Relaxed surfaces of GeS (Pnma)

Miller indices refer to the conventional cell with roughly a = 8.2 Å, b = 3.6 Å, c = 17.1 Å. A slab's termination, or an adsorbate's site, needn't be the most stable one. Unless it was free, the lattice is the bulk crystal's, which may come from another functional.

A (203) slab (48 Ge and 48 S atoms), relaxed in r2SCAN+rVV10:
96
Lattice="3.6311 0 0 0 41.9939 0 0 0 27.4612" pbc="T T F"
Ge 2.723 0.946 6.721
Ge 2.723 12.388 7.087
S 0.908 26.202 7.267
S 2.723 34.362 7.566
S 0.908 2.189 7.69
S 0.908 17.586 7.893
S 2.723 23.224 7.898
Ge 2.723 27.42 8.228
S 0.908 13.481 8.278
Ge 0.908 37.462 8.611
S 2.723 41.396 8.658
S 2.723 10.558 8.761
Ge 2.723 20.769 8.922
Ge 0.908 24.393 8.851
Ge 0.908 34.886 8.899
Ge 2.723 18.058 9.239
Ge 2.723 31.821 9.288
Ge 0.908 0.597 9.693
S 0.908 6.821 9.73
Ge 0.908 11.707 9.876
Ge 0.908 29.182 10.085
S 2.723 37.992 10.094
S 2.723 3.919 10.392
S 0.908 33.036 10.367
S 2.723 15.914 10.459
S 0.908 21.223 10.472
Ge 2.723 26.06 10.536
Ge 2.723 8.063 10.642
S 2.723 30.253 11.234
Ge 2.723 35.962 11.29
Ge 0.908 5.071 11.442
Ge 0.908 19.025 11.438
S 0.908 40.548 11.514
S 0.908 27.26 11.553
Ge 2.723 1.809 11.655
Ge 2.723 13.04 11.677
S 2.723 24.199 11.906
Ge 0.908 16.265 11.98
Ge 0.908 9.961 12.088
S 0.908 36.722 12.738
Ge 2.723 41.297 12.808
S 0.908 14.046 12.905
S 2.723 19.418 13.037
S 0.908 2.55 13.073
Ge 2.723 6.903 13.051
S 2.723 11.135 13.137
Ge 0.908 24.746 13.488
S 2.723 33.764 13.576
S 0.908 8.23 13.885
Ge 2.723 17.248 13.973
S 0.908 30.859 14.325
S 0.908 22.576 14.424
Ge 0.908 35.091 14.41
S 2.723 39.444 14.388
S 2.723 27.948 14.557
Ge 0.908 0.697 14.653
S 2.723 5.272 14.723
Ge 2.723 32.033 15.373
Ge 2.723 25.729 15.482
S 0.908 17.795 15.555
Ge 0.908 28.954 15.784
Ge 0.908 40.185 15.806
S 2.723 1.446 15.947
S 2.723 14.734 15.908
Ge 2.723 22.969 16.023
Ge 2.723 36.923 16.019
Ge 0.908 6.032 16.171
S 0.908 11.741 16.228
Ge 0.908 33.931 16.819
Ge 0.908 15.934 16.925
S 2.723 20.77 16.99
S 0.908 26.08 17.002
S 2.723 8.958 17.094
S 0.908 38.075 17.07
S 0.908 4.002 17.367
Ge 2.723 12.812 17.376
Ge 2.723 30.286 17.586
S 2.723 35.173 17.731
Ge 2.723 41.397 17.768
Ge 0.908 10.173 18.174
Ge 0.908 23.936 18.222
Ge 0.908 21.225 18.539
Ge 2.723 7.108 18.562
Ge 2.723 17.601 18.61
S 0.908 31.436 18.7
S 0.908 0.598 18.803
Ge 2.723 4.532 18.85
Ge 0.908 14.574 19.233
S 2.723 28.513 19.183
S 0.908 18.77 19.564
S 2.723 24.408 19.568
S 2.723 39.805 19.772
S 0.908 7.632 19.895
S 2.723 15.792 20.194
Ge 0.908 29.606 20.374
Ge 0.908 41.048 20.74

A (203) slab (72 Ge and 72 S atoms), relaxed in r2SCAN+rVV10:
144
Lattice="3.6311 0 0 0 41.9939 0 0 0 34.1727" pbc="T T F"
Ge 2.723 1.383 6.942
S 0.908 26.106 7.158
S 2.723 34.278 7.287
Ge 2.723 12.104 7.4
S 2.723 23.152 7.614
S 0.908 17.327 7.706
S 0.908 2.574 7.986
Ge 2.723 27.293 8.136
Ge 0.908 37.396 8.243
S 0.908 13.288 8.501
Ge 2.723 20.649 8.489
Ge 0.908 34.819 8.62
Ge 0.908 24.229 8.675
S 2.723 41.723 8.778
Ge 2.723 17.923 9.005
Ge 2.723 31.74 9.025
S 2.723 10.414 9.215
S 2.723 38 9.701
Ge 0.908 0.869 9.862
Ge 0.908 29.059 9.885
S 0.908 21.17 10.013
S 0.908 32.968 10.092
S 0.908 6.884 10.179
Ge 0.908 11.657 10.249
S 2.723 15.891 10.43
Ge 2.723 25.907 10.426
S 2.723 3.987 10.852
Ge 2.723 35.982 10.928
S 2.723 30.177 10.989
Ge 2.723 8.096 11.139
Ge 0.908 19.055 11.121
S 0.908 27.15 11.398
S 0.908 40.56 11.545
Ge 0.908 5.147 11.883
Ge 0.908 16.37 11.921
S 2.723 24.101 11.94
Ge 2.723 1.824 12.043
Ge 2.723 13.096 11.952
S 0.908 36.69 12.371
Ge 0.908 10.027 12.542
S 2.723 19.628 12.636
Ge 2.723 41.183 12.886
S 0.908 14.215 13.067
S 2.723 33.695 13.217
Ge 2.723 6.911 13.511
S 2.723 11.263 13.533
Ge 0.908 24.722 13.472
S 0.908 2.429 13.561
Ge 2.723 17.574 13.821
S 0.908 30.748 13.968
Ge 0.908 35.047 14.1
S 0.908 8.269 14.309
S 2.723 39.167 14.293
S 2.723 27.878 14.416
S 0.908 22.567 14.525
Ge 0.908 0.392 14.823
Ge 2.723 32.022 14.924
S 2.723 5.239 15.114
S 0.908 18.311 15.279
Ge 2.723 25.778 15.474
Ge 0.908 29.005 15.58
Ge 2.723 36.508 15.84
Ge 0.908 39.714 15.767
S 2.723 15.255 15.987
Ge 2.723 23.005 16.081
S 2.723 1.002 16.347
Ge 0.908 33.483 16.53
Ge 0.908 6.027 16.583
S 0.908 12.253 16.681
Ge 0.908 16.597 16.884
S 0.908 26.174 17.035
S 0.908 37.649 16.971
S 2.723 20.833 17.137
S 2.723 9.359 17.202
Ge 2.723 30.41 17.289
S 2.723 34.755 17.492
Ge 2.723 13.525 17.642
Ge 2.723 40.981 17.59
S 0.908 4.012 17.825
Ge 0.908 24.002 18.091
S 0.908 31.752 18.186
Ge 0.908 10.499 18.332
Ge 2.723 7.293 18.406
Ge 2.723 18.003 18.593
Ge 0.908 21.23 18.699
S 2.723 28.696 18.894
S 0.908 41.768 19.059
Ge 0.908 14.985 19.249
Ge 2.723 4.622 19.35
S 2.723 24.441 19.648
S 0.908 19.13 19.756
S 0.908 7.841 19.88
S 2.723 38.739 19.863
Ge 2.723 11.96 20.072
S 2.723 16.259 20.205
Ge 0.908 29.433 20.352
S 2.723 2.584 20.612
S 0.908 35.745 20.64
Ge 2.723 22.285 20.701
Ge 0.908 40.097 20.662
S 0.908 13.313 20.956
S 2.723 32.793 21.106
Ge 0.908 5.825 21.287
S 0.908 27.379 21.536
Ge 2.723 36.98 21.631
S 2.723 10.318 21.801
Ge 0.908 3.189 22.13
S 0.908 22.906 22.232
Ge 0.908 33.912 22.221
Ge 2.723 30.638 22.252
Ge 2.723 41.861 22.29
S 2.723 6.447 22.628
S 2.723 19.857 22.775
Ge 0.908 38.912 23.034
Ge 2.723 27.953 23.052
Ge 0.908 11.025 23.245
S 0.908 16.831 23.183
S 0.908 1.027 23.32
Ge 0.908 21.1 23.747
S 0.908 31.117 23.743
Ge 2.723 35.351 23.923
S 2.723 40.124 23.994
S 2.723 14.039 24.081
S 2.723 25.837 24.16
Ge 2.723 4.145 24.311
Ge 2.723 17.948 24.287
S 0.908 9.007 24.471
S 0.908 36.594 24.958
Ge 0.908 15.267 25.147
Ge 0.908 29.085 25.168
S 0.908 5.285 25.395
Ge 2.723 22.778 25.498
Ge 2.723 12.188 25.553
Ge 0.908 26.358 25.684
S 2.723 33.719 25.671
Ge 2.723 9.611 25.93
Ge 0.908 19.714 26.037
S 2.723 2.44 26.187
S 2.723 29.68 26.466
S 0.908 23.856 26.559
Ge 0.908 34.904 26.773
S 0.908 12.729 26.885
S 2.723 20.902 27.014
Ge 0.908 3.63 27.231

A (203) slab (72 Ge and 72 S atoms), relaxed in r2SCAN+rVV10:
144
Lattice="3.6311 0 0 0 41.9939 0 0 0 34.1727" pbc="T T F"
Ge 2.723 1.461 6.955
S 0.908 26.082 7.135
S 2.723 34.263 7.222
Ge 2.723 12.038 7.435
S 2.723 23.13 7.628
S 0.908 17.308 7.724
S 0.908 2.633 8.018
Ge 2.723 27.301 8.079
Ge 0.908 37.377 8.193
S 0.908 13.23 8.522
Ge 2.723 20.649 8.509
Ge 0.908 34.797 8.555
Ge 0.908 24.232 8.672
S 2.723 41.772 8.768
Ge 2.723 17.908 9.021
Ge 2.723 31.711 8.982
S 2.723 10.36 9.274
S 2.723 37.983 9.652
Ge 0.908 29.023 9.85
Ge 0.908 0.898 9.868
S 0.908 21.16 10.037
S 0.908 32.954 10.036
S 0.908 6.925 10.213
Ge 0.908 11.621 10.293
Ge 2.723 25.895 10.39
S 2.723 15.868 10.45
S 2.723 4.024 10.872
S 2.723 30.164 10.94
Ge 2.723 35.959 10.869
Ge 0.908 19.04 11.135
Ge 2.723 8.148 11.169
S 0.908 27.138 11.373
S 0.908 40.592 11.513
Ge 0.908 5.187 11.912
Ge 0.908 16.355 11.936
S 2.723 24.09 11.944
Ge 2.723 1.863 12.028
Ge 2.723 13.085 11.983
S 0.908 36.669 12.316
Ge 0.908 10.025 12.608
S 2.723 19.609 12.653
Ge 2.723 41.201 12.861
S 0.908 14.201 13.092
S 2.723 33.68 13.169
S 0.908 2.455 13.549
Ge 2.723 6.918 13.546
Ge 0.908 24.708 13.462
S 2.723 11.263 13.585
Ge 2.723 17.557 13.836
S 0.908 30.737 13.936
Ge 0.908 35.033 14.046
S 2.723 39.179 14.241
S 0.908 8.266 14.366
S 2.723 27.872 14.401
S 0.908 22.556 14.528
Ge 0.908 0.409 14.793
Ge 2.723 32.01 14.884
S 2.723 5.241 15.16
S 0.908 18.295 15.295
Ge 2.723 25.767 15.464
Ge 0.908 28.997 15.56
Ge 0.908 39.715 15.721
Ge 2.723 36.501 15.778
S 2.723 15.242 16.017
Ge 2.723 23 16.08
S 2.723 1.012 16.313
Ge 0.908 33.481 16.489
Ge 0.908 6.026 16.62
S 0.908 12.243 16.734
Ge 0.908 16.592 16.908
S 0.908 37.654 16.907
S 0.908 26.175 17.024
S 2.723 20.833 17.149
S 2.723 9.354 17.266
Ge 2.723 30.416 17.265
S 2.723 34.765 17.439
Ge 2.723 40.982 17.552
Ge 2.723 13.526 17.684
S 0.908 4.002 17.86
Ge 0.908 24.008 18.093
S 0.908 31.765 18.156
Ge 0.908 10.506 18.394
Ge 2.723 7.292 18.451
Ge 2.723 18.01 18.613
Ge 0.908 21.24 18.709
S 2.723 28.712 18.878
S 0.908 41.766 19.013
Ge 0.908 14.997 19.288
Ge 2.723 4.604 19.379
S 2.723 24.452 19.645
S 0.908 19.135 19.771
S 2.723 38.742 19.806
S 0.908 7.829 19.932
Ge 2.723 11.974 20.127
S 2.723 16.27 20.237
Ge 0.908 29.45 20.336
S 2.723 2.558 20.624
S 0.908 35.744 20.587
Ge 0.908 40.09 20.627
Ge 2.723 22.3 20.711
S 0.908 13.328 21.004
S 2.723 32.806 21.081
Ge 0.908 5.806 21.312
S 0.908 27.398 21.52
Ge 2.723 36.983 21.564
S 2.723 10.339 21.857
Ge 0.908 3.151 22.145
S 0.908 22.918 22.229
Ge 2.723 30.652 22.236
Ge 0.908 33.922 22.19
Ge 2.723 41.821 22.261
S 2.723 6.416 22.66
S 2.723 19.869 22.799
Ge 2.723 27.968 23.038
Ge 0.908 38.86 23.004
S 0.908 16.844 23.233
S 0.908 0.989 23.301
Ge 0.908 11.048 23.303
S 0.908 31.139 23.723
Ge 0.908 21.113 23.782
Ge 2.723 35.387 23.88
S 2.723 40.083 23.959
S 2.723 14.054 24.137
S 2.723 25.847 24.136
Ge 2.723 4.115 24.305
Ge 2.723 17.985 24.323
S 0.908 9.024 24.521
S 0.908 36.648 24.898
Ge 0.908 15.297 25.191
Ge 0.908 29.1 25.152
S 0.908 5.236 25.405
Ge 2.723 22.775 25.501
Ge 2.723 12.211 25.618
Ge 0.908 26.359 25.664
S 2.723 33.778 25.651
Ge 2.723 9.631 25.979
Ge 0.908 19.706 26.093
S 2.723 2.381 26.155
S 2.723 29.699 26.448
S 0.908 23.878 26.545
Ge 0.908 34.969 26.738
S 0.908 12.744 26.951
S 2.723 20.926 27.037
Ge 0.908 3.553 27.217

A (111) slab (48 Ge and 48 S atoms), relaxed in r2SCAN+rVV10 with the first 35 atoms held:
96
Lattice="9.1304 0 0 1.4441 17.1484 0 0 0 27.0199" pbc="T T F"
Ge 4.642 8.94 11.044
S 8.174 2.491 11.327
Ge 8.068 14.248 11.592
Ge 7.793 5.636 11.782
S 7.805 16.606 11.942
S 4.69 3.363 11.977
Ge 5.573 11.503 11.963
S 2.518 9.199 12.174
S 8.057 7.95 12.356
S 2.769 0.542 12.588
Ge 5.002 5.645 12.567
S 5.885 13.785 12.553
Ge 2.781 11.512 12.748
Ge 2.506 2.9 12.938
S 2.4 14.658 13.203
Ge 5.933 8.208 13.486
Ge 2.089 17.021 13.534
Ge 8.845 2.593 13.661
S 2.887 5.982 13.717
S 9.728 11.574 13.813
S 8.533 4.927 13.985
S 6.244 10.52 14.081
Ge 9.416 13.908 14.137
Ge 3.198 8.293 14.312
Ge 8.485 16.628 14.265
S 6.73 1.844 14.595
Ge 6.624 13.601 14.86
Ge 6.349 4.989 15.05
S 3.246 2.716 15.246
Ge 4.129 10.856 15.231
S 6.361 15.959 15.211
S 1.074 8.551 15.442
S 6.613 7.303 15.625
Ge 3.558 4.998 15.835
S 2.769 17.044 15.856
Ge 8.715 9.583 6.987
S 5.847 7.204 7.286
S 3.583 12.769 7.323
Ge 2.694 4.024 7.409
S 9.094 11.752 7.515
S 2.256 6.21 7.588
Ge 3.169 14.923 7.575
Ge 0.942 0.883 7.912
Ge 6.202 9.236 8.039
S 0.531 3.166 8.202
Ge 9.278 6.237 8.528
Ge 7.143 12.066 8.621
Ge 9.69 14.939 8.632
S 7.953 0.113 8.73
S 6.166 3.945 8.766
S 4.056 9.807 8.897
S 9.461 8.605 9.114
S 7.517 14.449 9.205
Ge 6.428 6.157 9.277
S 4.303 1.075 9.366
Ge 4.352 12.15 9.41
Ge 4.129 3.367 9.578
S 3.849 15.276 9.922
Ge 2.279 0.557 10.18
Ge 7.451 8.827 10.254
Ge 1.183 3.283 10.465
S 4.301 6.597 10.523
S 2.083 12.226 10.563
S 0.845 5.593 10.815
S 7.692 11.131 10.851
Ge 1.825 14.505 10.892
Ge 8.485 0.17 11.079
S 4.449 13.121 15.748
Ge 1.253 10.801 15.961
Ge 1.05 2.262 16.165
S 10.116 13.997 16.382
Ge 9.798 16.321 16.749
Ge 4.461 7.58 16.799
Ge 7.181 1.808 17
S 1.548 5.276 17.04
S 8.342 10.906 17.124
S 6.923 4.157 17.341
S 4.72 9.91 17.369
Ge 7.933 13.273 17.521
Ge 6.801 16.04 17.616
Ge 1.75 7.706 17.696
S 5.179 1.184 17.796
Ge 4.767 4.589 18.088
Ge 5.134 13.09 18.141
Ge 2.58 10.587 18.208
S 1.762 2.03 18.447
S 4.815 15.369 18.402
S 5.054 6.661 18.832
S 8.934 7.879 18.8
S 3.011 12.547 19.048
S 10.408 16.424 19.002
Ge 2.283 4.257 19.076
Ge 8.671 1.581 19.241
Ge 9.205 10.094 19.246
S 8.585 13.47 19.678
Ge 8.19 15.689 19.815
